Relaxed structures from a DFT study of the aqueous cleavage of the Si-O bond of Si(OH)3-OAl(OH)3⁻ (a cluster model of a silicate of Al) by water (helped by H3PO4); 3 further explicit waters

They can include metastable forms and fragments. Learned potentials proposed many of the starting structures.

The reactants' complex (1 Al, 17 H, 15 O, 1 P and 1 Si atoms, charge -1, singlet), relaxed in B3LYP-D4 in a continuum of water:
35
pbc="F F F"
O -1.545 1.584 0.028
Al -0.089 1.716 1.142
O -0.419 0.563 2.427
O 0.115 3.379 1.607
O 1.336 1.166 0.305
Si 2.118 0.958 -1.097
O 1.477 1.851 -2.309
O 3.663 1.522 -1.038
O 2.164 -0.641 -1.436
O -3.07 -0.51 0.188
O -0.752 -4.082 0.724
P -0.145 -2.722 0.83
O 0.125 -1.982 -0.467
O -1.114 -1.833 1.749
O 1.22 -2.846 1.649
O 2.643 -0.642 1.972
O -1.761 -1.216 -2.159
O -1.195 1.377 -2.57
H -1.426 1.655 -0.967
H -0.96 0.843 3.178
H -0.622 3.838 2.031
H 0.518 1.716 -2.497
H -0.783 -0.904 2.01
H 1.426 -1.19 -1.041
H -2.834 -0.845 -0.707
H -2.549 -1.083 0.79
H 4.278 1.079 -0.435
H -1.035 -1.571 -1.567
H 2.164 0.056 1.469
H -1.422 0.408 -2.582
H 2.599 -0.359 2.899
H -1.777 1.812 -3.21
H -1.923 -1.892 -2.833
H -2.172 0.79 0.159
H 1.746 -1.996 1.759

The products' complex (1 Al, 17 H, 15 O, 1 P and 1 Si atoms, charge -1, singlet), relaxed in B3LYP-D4 in a continuum of water:
35
pbc="F F F"
O 1.6 1.345 1.263
Al 0.36 1.556 2.586
O 0.552 0.045 3.467
O 0.753 2.915 3.6
O -1.134 1.747 1.669
Si -0.881 0.527 -1.871
O -1.461 0.221 -0.371
O -1.917 -0.033 -2.992
O -0.672 2.146 -2.104
O 1.528 3.098 -0.682
O 1.35 -3.509 0.245
P 0.969 -2.186 0.833
O 1.288 -2.194 2.387
O -0.618 -2.016 0.747
O 1.626 -0.965 0.196
O 0.527 -3.086 -2.467
O -2.18 -2.708 -2.741
O 0.585 -0.163 -2.062
H 1.638 0.411 0.84
H 0.035 -0.093 4.273
H 0.468 3.794 3.315
H -1.343 0.871 0.405
H -0.946 -1.162 0.34
H -1.447 2.728 -2.102
H 0.734 2.874 -1.218
H 1.351 3.982 -0.323
H -2.095 -1.013 -2.952
H 1.011 -1.327 2.847
H -1.957 1.942 2.137
H -2.628 -2.916 -1.907
H 0.821 -3.342 -1.564
H 1.057 -0.437 -1.221
H -1.233 -2.961 -2.594
H 1.596 2.024 0.515
H 0.663 -2.118 -2.492

An intermediate (1 Al, 17 H, 15 O, 1 P and 1 Si atoms, charge -1, singlet), relaxed in B3LYP-D4 in a continuum of water:
35
pbc="F F F"
O 0.747 2.58 1.655
Al 1.04 1.643 0.201
O 1.315 2.512 -1.297
O 2.257 0.381 0.349
O -0.545 0.757 0.028
Si -1.852 0.345 1.055
O -3.009 0.246 -0.201
O -0.607 0.482 2.522
O -2.647 1.554 1.875
O 0.114 -3.024 1.08
O 0.292 -1.418 -3.199
P -0.247 0.057 -3.463
O 1.046 0.99 -3.403
O -1.179 0.472 -2.326
O -0.837 0.083 -4.833
O -1.961 -1.263 1.526
O 1.581 -1.899 -0.993
O 1.479 -1.101 2.525
H 1.491 2.98 2.125
H 0.823 3.332 -1.446
H 3.189 0.612 0.239
H -2.664 0.101 -1.099
H -2.66 -1.72 1.033
H -3.41 1.888 1.38
H 0.768 -1.569 -2.314
H -0.144 -3.943 1.244
H -0.137 1.362 2.492
H 1.134 1.582 -2.584
H -0.778 0.636 -1.021
H -0.687 -2.473 1.25
H 1.037 -2.374 -0.326
H 1.905 -0.616 1.777
H 1.858 -1.065 -0.537
H 1.147 -1.93 2.116
H 0.141 -0.201 2.569

An intermediate (1 Al, 17 H, 15 O, 1 P and 1 Si atoms, charge -1, singlet), relaxed in B3LYP-D4 in a continuum of water:
35
pbc="F F F"
O 2.162 1.339 0.993
Al 1.655 -0.254 0.234
O 1.925 -0.183 -1.501
O 2.457 -1.465 1.165
O -0.118 -0.195 0.385
Si -1.415 -1.211 1.235
O -0.802 -2.518 0.345
O -2.571 -2.166 2.116
O -2.608 -0.259 0.547
O -0.104 -2.019 -2.25
O -1.701 -0.071 -2.985
P -1.135 1.379 -2.64
O 0.41 1.347 -3.05
O -1.213 1.591 -1.127
O -1.84 2.382 -3.488
O -0.631 -0.799 2.676
O 0.763 3.211 -0.134
O 1.089 1.185 3.346
H 1.846 1.358 1.962
H 2.826 -0.258 -1.847
H 2.286 -2.395 0.967
H -1.239 -3.354 0.559
H -1.068 -1.18 3.452
H -2.332 0.432 -0.087
H -1.119 -0.841 -2.678
H -0.363 -2.262 -1.327
H -3.384 -2.349 1.627
H 0.995 0.789 -2.451
H -0.503 0.515 -0.217
H 0.713 -1.489 -2.13
H 1.19 3.641 -0.89
H 1.669 0.827 4.036
H 0.015 2.686 -0.521
H 1.698 2.128 0.544
H 0.448 0.453 3.134
